Relaxed crystal structures

ErIrPb (P-62m), relaxed in r2SCAN:
{"group": "P-62m", "cell": {"a": 7.667, "c": 3.794}, "sites": [["Er", "3f", 0.4013, 0, 0], ["Ir", "1a", 0, 0, 0], ["Ir", "2d", "1/3", "2/3", 0.5], ["Pb", "3g", 0.7323, 0, 0.5]]}

TbIrSn (P-62m), relaxed in r2SCAN:
{"group": "P-62m", "cell": {"a": 7.435, "c": 3.973}, "sites": [["Tb", "3f", 0.4075, 0, 0], ["Ir", "1a", 0, 0, 0], ["Ir", "2d", "1/3", "2/3", 0.5], ["Sn", "3g", 0.7425, 0, 0.5]]}

TbRhPb (P-62m), relaxed in r2SCAN:
{"group": "P-62m", "cell": {"a": 7.749, "c": 3.779}, "sites": [["Tb", "3f", 0.4029, 0, 0], ["Rh", "1a", 0, 0, 0], ["Rh", "2d", "1/3", "2/3", 0.5], ["Pb", "3g", 0.7328, 0, 0.5]]}

ErRhSn (P-62m), relaxed in r2SCAN:
{"group": "P-62m", "cell": {"a": 7.558, "c": 3.718}, "sites": [["Er", "3f", 0.4034, 0, 0], ["Rh", "1a", 0, 0, 0], ["Rh", "2d", "1/3", "2/3", 0.5], ["Sn", "3g", 0.7347, 0, 0.5]]}

ErRhPb (P-62m), relaxed in r2SCAN:
{"group": "P-62m", "cell": {"a": 7.726, "c": 3.704}, "sites": [["Er", "3f", 0.4005, 0, 0], ["Rh", "1a", 0, 0, 0], ["Rh", "2d", "1/3", "2/3", 0.5], ["Pb", "3g", 0.7301, 0, 0.5]]}

TbIrPb (P-62m), relaxed in r2SCAN:
{"group": "P-62m", "cell": {"a": 7.69, "c": 3.869}, "sites": [["Tb", "3f", 0.4038, 0, 0], ["Ir", "1a", 0, 0, 0], ["Ir", "2d", "1/3", "2/3", 0.5], ["Pb", "3g", 0.7351, 0, 0.5]]}
